Relaxed structures: I-42d ZnGeP2(100) on P63mc ZnO(11-20)

1 cell of ZnGeP2(100) on 2 of ZnO(11-20), with [010] along [1-100]; the film is strained by +3.0% and −2.6% in the plane and +0.0% along its normal. The learned potential PET-MAD placed the film on the substrate, for up to three pairs of terminations. DFT then relaxed up to 6 Å on each side of the interface, with the rest of the substrate held and the rest of the film rigid, and the same atoms of each slab alone.

The interface (18 Ge, 56 O, 36 P and 74 Zn atoms), relaxed in r2SCAN+rVV10:
184
Lattice="0 5.5981 0 -10.4037 0 0 0 0 60.48" pbc="T T F"
O -7.161 0.98 6.93
O -1.96 0.98 6.93
O -9.762 4.628 6.932
O -4.56 4.628 6.932
Zn -5.339 0.711 7.175
Zn -0.137 0.711 7.175
Zn -7.939 4.895 7.178
Zn -2.737 4.895 7.178
Zn -7.803 1.911 8.5
Zn -2.601 1.911 8.5
Zn -5.202 3.692 8.499
Zn 0 3.692 8.499
O -9.773 1.843 8.551
O -4.571 1.843 8.551
O -7.171 3.761 8.55
O -1.97 3.761 8.55
O -7.186 0.95 10.148
O -1.984 0.95 10.148
O -9.786 4.651 10.148
O -4.584 4.651 10.148
Zn -5.211 0.916 10.181
Zn -0.009 0.916 10.181
Zn -7.811 4.683 10.183
Zn -2.61 4.683 10.183
O -9.776 1.866 11.77
Zn -7.801 1.866 11.77
O -4.574 1.866 11.77
Zn -2.599 1.866 11.77
Zn -10.402 3.732 11.77
O -7.175 3.732 11.77
Zn -5.2 3.732 11.77
O -1.974 3.732 11.77
Zn -10.402 0.933 13.386
O -7.175 0.933 13.386
Zn -5.2 0.933 13.386
O -1.974 0.933 13.386
O -9.776 4.665 13.386
Zn -7.801 4.665 13.386
O -4.574 4.665 13.386
Zn -2.599 4.665 13.386
O -9.776 1.866 15.002
Zn -7.801 1.866 15.002
O -4.574 1.866 15.002
Zn -2.599 1.866 15.002
Zn -10.402 3.732 15.002
O -7.175 3.732 15.002
Zn -5.2 3.732 15.002
O -1.974 3.732 15.002
Zn -10.402 0.933 16.618
O -7.175 0.933 16.618
Zn -5.2 0.933 16.618
O -1.974 0.933 16.618
O -9.776 4.665 16.618
Zn -7.801 4.665 16.618
O -4.574 4.665 16.618
Zn -2.599 4.665 16.618
O -9.776 1.866 18.234
Zn -7.801 1.866 18.234
O -4.574 1.866 18.234
Zn -2.599 1.866 18.234
Zn -10.402 3.732 18.234
O -7.175 3.732 18.234
Zn -5.2 3.732 18.234
O -1.974 3.732 18.234
Zn -10.402 0.933 19.85
O -7.175 0.933 19.85
Zn -5.2 0.933 19.85
O -1.974 0.933 19.85
O -9.776 4.665 19.85
Zn -7.801 4.665 19.85
O -4.574 4.665 19.85
Zn -2.599 4.665 19.85
O -9.776 1.866 21.466
Zn -7.801 1.866 21.466
O -4.574 1.866 21.466
Zn -2.599 1.866 21.466
Zn -10.402 3.732 21.466
O -7.175 3.732 21.466
Zn -5.2 3.732 21.466
O -1.974 3.732 21.466
O -7.204 0.943 23.084
Zn -5.241 0.927 23.054
O -1.985 0.92 23.068
Zn -0.008 0.954 23.087
O -9.798 4.689 23.072
Zn -7.823 4.674 23.078
O -4.601 4.664 23.089
Zn -2.627 4.668 23.056
Zn -5.291 3.691 24.65
O -9.838 1.935 24.678
Zn -7.859 1.866 24.741
O -4.571 1.858 24.658
Zn -2.597 1.852 24.677
O -7.247 3.733 24.699
O -2.023 3.72 24.664
Zn -0.046 3.797 24.694
Zn -5.357 0.872 26.143
Zn -2.752 4.649 26.214
O -7.245 0.895 26.273
O -1.948 0.854 26.266
O -4.71 4.603 26.32
Zn -7.929 4.71 26.301
O -9.905 4.777 26.312
Zn -10.312 1.079 26.377
Zn -2.633 1.646 27.829
O -4.628 1.766 27.814
O -9.801 2.227 27.844
Zn -5.423 3.557 27.803
O -2.224 3.627 27.788
O -7.335 3.775 27.924
Zn -0.352 4.028 27.887
Ge -8.498 2.824 28.914
Zn -5.664 0.688 29.013
Zn -3.022 3.418 29.551
P -9.898 4.363 30.055
P -1.967 1.407 30.184
P -4.83 4.507 30.228
P -7.318 1.504 30.26
Zn -8.714 0.18 31.534
Ge -0.762 3.006 31.468
Ge -3.424 0.224 31.581
Zn -6.1 2.998 31.577
P -9.963 1.635 32.906
P -4.747 1.588 32.92
P -7.388 4.409 32.929
P -2.116 4.368 32.853
Ge -6.065 0.203 34.256
Zn -0.855 0.195 34.258
Ge -8.655 2.995 34.265
Zn -3.44 3.013 34.264
P -7.357 1.6 35.596
P -2.152 1.601 35.642
P -9.954 4.364 35.619
P -4.756 4.434 35.62
Zn -8.661 0.201 36.978
Ge -3.452 0.201 36.977
Zn -6.05 2.998 36.978
Ge -0.854 3.001 36.978
P -9.958 1.635 38.337
P -4.753 1.565 38.336
P -2.155 4.399 38.313
P -7.354 4.4 38.358
Ge -6.056 0.202 39.694
Zn -0.848 0.199 39.694
Ge -8.654 3 39.693
Zn -3.459 3 39.695
P -7.357 1.6 41.029
P -2.152 1.601 41.075
P -9.954 4.364 41.052
P -4.756 4.434 41.053
Zn -8.661 0.201 42.411
Ge -3.452 0.201 42.41
Zn -6.05 2.998 42.411
Ge -0.854 3.001 42.411
P -2.155 4.399 43.746
P -9.958 1.635 43.77
P -4.753 1.565 43.769
P -7.354 4.4 43.791
Ge -6.056 0.202 45.127
Zn -0.848 0.199 45.128
Ge -8.654 3 45.126
Zn -3.459 3 45.128
P -7.357 1.6 46.462
P -2.152 1.601 46.508
P -9.954 4.364 46.486
P -4.756 4.434 46.486
Zn -8.616 0.142 47.801
Ge -0.87 3.009 47.846
Ge -3.475 0.235 47.854
Zn -6.021 2.971 47.881
P -9.928 1.565 49.084
P -7.353 4.382 49.225
P -2.171 4.454 49.174
P -4.731 1.571 49.3
Ge -8.654 2.896 50.47
Ge -6.053 0.131 50.647
Zn -0.839 0.276 50.568
Zn -3.511 3.171 50.64
P -10.392 3.872 51.744
P -1.528 2.221 51.832
P -7.589 1.411 51.961
P -4.611 4.67 52.134
Zn -6.057 3.013 52.291
Ge -0.158 2.495 53.647

The strained slab of I-42d ZnGeP2(100) alone (18 Ge, 36 P and 18 Zn atoms), relaxed in r2SCAN+rVV10:
72
Lattice="0 5.5981 0 -10.4037 0 0 0 0 38.4" pbc="T T F"
Ge -9.483 2.453 6.625
Zn -3.521 3.061 7.915
P -4.966 4.721 8.104
P -1.999 1.454 8.295
P -8.046 2.285 8.405
P -9.57 3.899 8.507
Ge -3.522 0.161 9.604
Zn -6.028 3.215 9.62
Zn -8.729 0.325 9.694
Ge -0.926 2.938 9.775
P -4.837 1.604 10.95
P -2.226 4.414 11.024
P -7.398 4.49 11.06
P -10.058 1.609 11.156
Ge -6.101 0.272 12.399
Ge -8.705 3.047 12.401
Zn -3.555 3.01 12.376
Zn -0.963 0.177 12.451
P -7.42 1.641 13.741
P -2.216 1.641 13.786
P -10.018 4.404 13.764
P -4.82 4.475 13.764
Zn -8.725 0.241 15.122
Ge -3.515 0.241 15.121
Zn -6.113 3.038 15.122
Ge -0.917 3.041 15.122
P -4.816 1.605 16.48
P -10.021 1.675 16.481
P -7.418 4.44 16.502
P -2.218 4.44 16.457
Ge -6.119 0.242 17.838
Zn -0.912 0.239 17.839
Ge -8.717 3.04 17.837
Zn -3.523 3.041 17.839
P -7.42 1.641 19.174
P -2.216 1.641 19.219
P -10.018 4.404 19.197
P -4.82 4.475 19.198
Zn -8.725 0.241 20.555
Ge -3.515 0.241 20.554
Zn -6.113 3.038 20.555
Ge -0.917 3.041 20.555
P -4.816 1.605 21.913
P -10.021 1.675 21.914
P -7.418 4.44 21.936
P -2.218 4.44 21.89
Ge -6.119 0.242 23.271
Zn -0.912 0.239 23.272
Ge -8.717 3.04 23.27
Zn -3.523 3.041 23.272
P -7.42 1.641 24.607
P -10.018 4.404 24.63
P -4.82 4.475 24.631
P -2.216 1.641 24.652
Zn -8.679 0.182 25.945
Ge -3.539 0.275 25.998
Zn -6.085 3.012 26.025
Ge -0.933 3.049 25.991
P -9.991 1.605 27.228
P -2.234 4.494 27.319
P -4.794 1.611 27.444
P -7.417 4.422 27.369
Ge -8.718 2.936 28.614
Zn -0.903 0.316 28.712
Ge -6.117 0.171 28.792
Zn -3.575 3.211 28.784
P -0.052 3.912 29.888
P -1.592 2.261 29.976
P -7.652 1.451 30.105
P -4.675 4.71 30.278
Zn -6.12 3.053 30.435
Ge -0.221 2.535 31.791

The interface (18 Ge, 56 O, 36 P and 74 Zn atoms), relaxed in r2SCAN+rVV10:
184
Lattice="0 5.5981 0 -10.4037 0 0 0 0 60.48" pbc="T T F"
O -7.161 0.98 7.02
O -1.96 0.98 7.02
O -9.762 4.628 7.023
O -4.56 4.628 7.023
Zn -5.339 0.711 7.266
Zn -0.137 0.711 7.266
Zn -7.939 4.895 7.268
Zn -2.737 4.895 7.268
O -9.773 1.843 8.642
O -4.571 1.843 8.642
Zn -7.803 1.911 8.591
Zn -2.601 1.911 8.591
Zn -5.202 3.692 8.589
Zn 0 3.692 8.589
O -7.171 3.761 8.641
O -1.97 3.761 8.641
O -7.186 0.95 10.238
O -1.984 0.95 10.238
O -9.786 4.651 10.239
O -4.584 4.651 10.239
Zn -5.211 0.916 10.272
Zn -0.009 0.916 10.272
Zn -7.811 4.683 10.274
Zn -2.61 4.683 10.274
O -9.776 1.866 11.861
Zn -7.801 1.866 11.861
O -4.574 1.866 11.861
Zn -2.599 1.866 11.861
Zn -10.402 3.732 11.861
O -7.175 3.732 11.861
Zn -5.2 3.732 11.861
O -1.974 3.732 11.861
Zn -10.402 0.933 13.477
O -7.175 0.933 13.477
Zn -5.2 0.933 13.477
O -1.974 0.933 13.477
O -9.776 4.665 13.477
Zn -7.801 4.665 13.477
O -4.574 4.665 13.477
Zn -2.599 4.665 13.477
O -9.776 1.866 15.093
Zn -7.801 1.866 15.093
O -4.574 1.866 15.093
Zn -2.599 1.866 15.093
Zn -10.402 3.732 15.093
O -7.175 3.732 15.093
Zn -5.2 3.732 15.093
O -1.974 3.732 15.093
Zn -10.402 0.933 16.709
O -7.175 0.933 16.709
Zn -5.2 0.933 16.709
O -1.974 0.933 16.709
O -9.776 4.665 16.709
Zn -7.801 4.665 16.709
O -4.574 4.665 16.709
Zn -2.599 4.665 16.709
O -9.776 1.866 18.325
Zn -7.801 1.866 18.325
O -4.574 1.866 18.325
Zn -2.599 1.866 18.325
Zn -10.402 3.732 18.325
O -7.175 3.732 18.325
Zn -5.2 3.732 18.325
O -1.974 3.732 18.325
Zn -10.402 0.933 19.941
O -7.175 0.933 19.941
Zn -5.2 0.933 19.941
O -1.974 0.933 19.941
O -9.776 4.665 19.941
Zn -7.801 4.665 19.941
O -4.574 4.665 19.941
Zn -2.599 4.665 19.941
O -9.776 1.866 21.557
Zn -7.801 1.866 21.557
O -4.574 1.866 21.557
Zn -2.599 1.866 21.557
Zn -10.402 3.732 21.557
O -7.175 3.732 21.557
Zn -5.2 3.732 21.557
O -1.974 3.732 21.557
O -7.17 0.893 23.12
Zn -7.829 4.655 23.144
Zn -5.208 0.911 23.192
O -1.99 0.945 23.18
Zn -0.01 0.948 23.157
O -4.58 4.631 23.219
O -9.807 4.688 23.153
Zn -2.612 4.67 23.181
O -7.158 3.623 24.63
O -9.755 1.929 24.731
Zn -0.073 3.751 24.743
Zn -7.755 1.779 24.78
Zn -2.682 1.902 24.75
Zn -5.216 3.686 24.846
O -2.044 3.762 24.841
O -4.633 1.781 24.89
O -7.139 0.637 26.238
Zn -0.101 1.007 26.245
Zn -7.872 4.432 26.274
O -9.835 4.783 26.271
O -2.051 0.984 26.363
Zn -5.202 0.777 26.522
Zn -2.623 4.694 26.517
O -4.596 4.487 26.587
O -7.219 3.115 27.495
Zn -7.898 1.412 27.902
O -9.955 2.123 27.873
Zn -2.537 1.967 27.991
Zn -5.407 3.396 28.018
O -1.896 3.917 28.141
Zn -10.274 4.17 28.074
O -4.446 1.644 28.25
P -0.533 1.735 29.202
P -8.399 5.149 29.24
Zn -4.666 1.307 30.189
Ge -6.769 3.728 30.235
Zn -1.527 3.696 30.211
Ge -9.467 0.918 30.715
P -3.159 2.557 31.575
P -5.742 5.347 31.606
P -8.233 2.562 31.757
P -0.622 5.23 31.785
Ge -1.913 1.113 33.007
Ge -4.412 3.996 32.964
Zn -6.959 1.135 33.09
Zn -9.639 3.877 33.11
P -0.571 2.451 34.384
P -5.677 2.614 34.381
P -8.321 5.332 34.413
P -3.153 5.326 34.376
Ge -9.635 1.127 35.748
Zn -4.438 1.124 35.748
Ge -7.037 3.925 35.747
Zn -1.827 3.925 35.749
P -8.334 2.525 37.083
P -3.134 2.526 37.129
P -5.736 5.289 37.106
P -0.53 5.359 37.107
Zn -7.029 1.126 38.465
Ge -1.835 1.125 38.464
Zn -9.64 3.923 38.465
Ge -4.433 3.926 38.465
P -0.534 2.49 39.823
P -5.732 2.56 39.824
P -8.336 5.325 39.845
P -3.132 5.324 39.8
Ge -9.635 1.127 41.181
Zn -4.438 1.124 41.181
Ge -7.037 3.925 41.18
Zn -1.827 3.925 41.182
P -8.334 2.525 42.516
P -5.736 5.289 42.539
P -0.53 5.359 42.54
P -3.134 2.526 42.562
Zn -7.029 1.126 43.898
Ge -1.835 1.125 43.897
Zn -9.64 3.923 43.898
Ge -4.433 3.926 43.898
P -3.132 5.324 45.233
P -0.534 2.49 45.256
P -5.732 2.56 45.257
P -8.336 5.325 45.278
Ge -9.635 1.127 46.614
Zn -4.438 1.124 46.615
Ge -7.037 3.925 46.613
Zn -1.827 3.925 46.615
P -8.354 2.562 47.929
P -3.126 2.506 47.988
P -5.67 5.252 47.983
P -0.563 5.345 47.971
Zn -6.98 1.21 49.218
Ge -1.871 1.103 49.34
Ge -4.396 3.837 49.384
Zn -9.697 3.892 49.361
P -8.319 5.442 50.478
P -0.566 2.369 50.747
P -5.822 2.624 50.766
P -3.138 5.289 50.754
Zn -5.141 0.583 51.692
Zn -1.339 4.222 51.88
Ge -6.897 4.382 51.979
Ge -9.416 1.172 52.053
P -8.575 3.308 53.371
P -10.157 4.892 53.445

The strained slab of I-42d ZnGeP2(100) alone (18 Ge, 36 P and 18 Zn atoms), relaxed in r2SCAN+rVV10:
72
Lattice="0 5.5981 0 -10.4037 0 0 0 0 38.4" pbc="T T F"
P -10.234 2.948 6.946
P -8.663 4.551 7.021
Ge -9.506 1.066 8.339
Ge -6.963 3.468 8.397
Zn -1.401 3.603 8.528
Zn -5.208 1.66 8.678
P -3.209 2.545 9.615
P -5.884 5.215 9.603
P -0.624 5.455 9.652
P -8.369 2.391 9.89
Ge -1.954 1.129 11.034
Zn -9.747 3.925 11.016
Ge -4.462 4 10.994
Zn -7.035 1.018 11.159
P -0.634 2.485 12.399
P -5.739 2.585 12.39
P -8.424 5.274 12.445
P -3.198 5.328 12.391
Ge -9.707 1.108 13.765
Zn -4.511 1.105 13.766
Ge -7.109 3.906 13.764
Zn -1.9 3.907 13.766
P -8.406 2.507 15.101
P -3.207 2.507 15.146
P -5.809 5.27 15.124
P -0.603 5.341 15.125
Zn -7.102 1.108 16.483
Ge -1.908 1.107 16.481
Zn -9.713 3.904 16.482
Ge -4.505 3.907 16.482
P -5.805 2.542 17.841
P -0.607 2.471 17.84
P -3.204 5.306 17.817
P -8.409 5.306 17.863
Ge -9.707 1.108 19.199
Zn -4.511 1.105 19.199
Ge -7.109 3.906 19.198
Zn -1.9 3.907 19.199
P -8.406 2.507 20.534
P -3.207 2.507 20.579
P -5.809 5.27 20.557
P -0.603 5.341 20.558
Zn -7.102 1.108 21.916
Ge -1.908 1.107 21.914
Zn -9.713 3.904 21.916
Ge -4.505 3.907 21.915
P -5.805 2.542 23.274
P -0.607 2.471 23.273
P -8.409 5.306 23.296
P -3.204 5.306 23.25
Ge -9.707 1.108 24.632
Zn -4.511 1.105 24.632
Ge -7.109 3.906 24.631
Zn -1.9 3.907 24.632
P -8.426 2.543 25.946
P -3.199 2.487 26.005
P -5.742 5.234 26
P -0.636 5.326 25.989
Zn -7.052 1.192 27.236
Ge -1.944 1.084 27.358
Ge -4.468 3.818 27.401
Zn -9.769 3.873 27.379
P -8.391 5.424 28.495
P -0.638 2.35 28.764
P -5.895 2.606 28.783
P -3.211 5.27 28.772
Zn -5.213 0.565 29.709
Zn -1.412 4.203 29.897
Ge -6.97 4.364 29.997
Ge -9.489 1.154 30.07
P -8.647 3.289 31.388
P -10.23 4.874 31.462
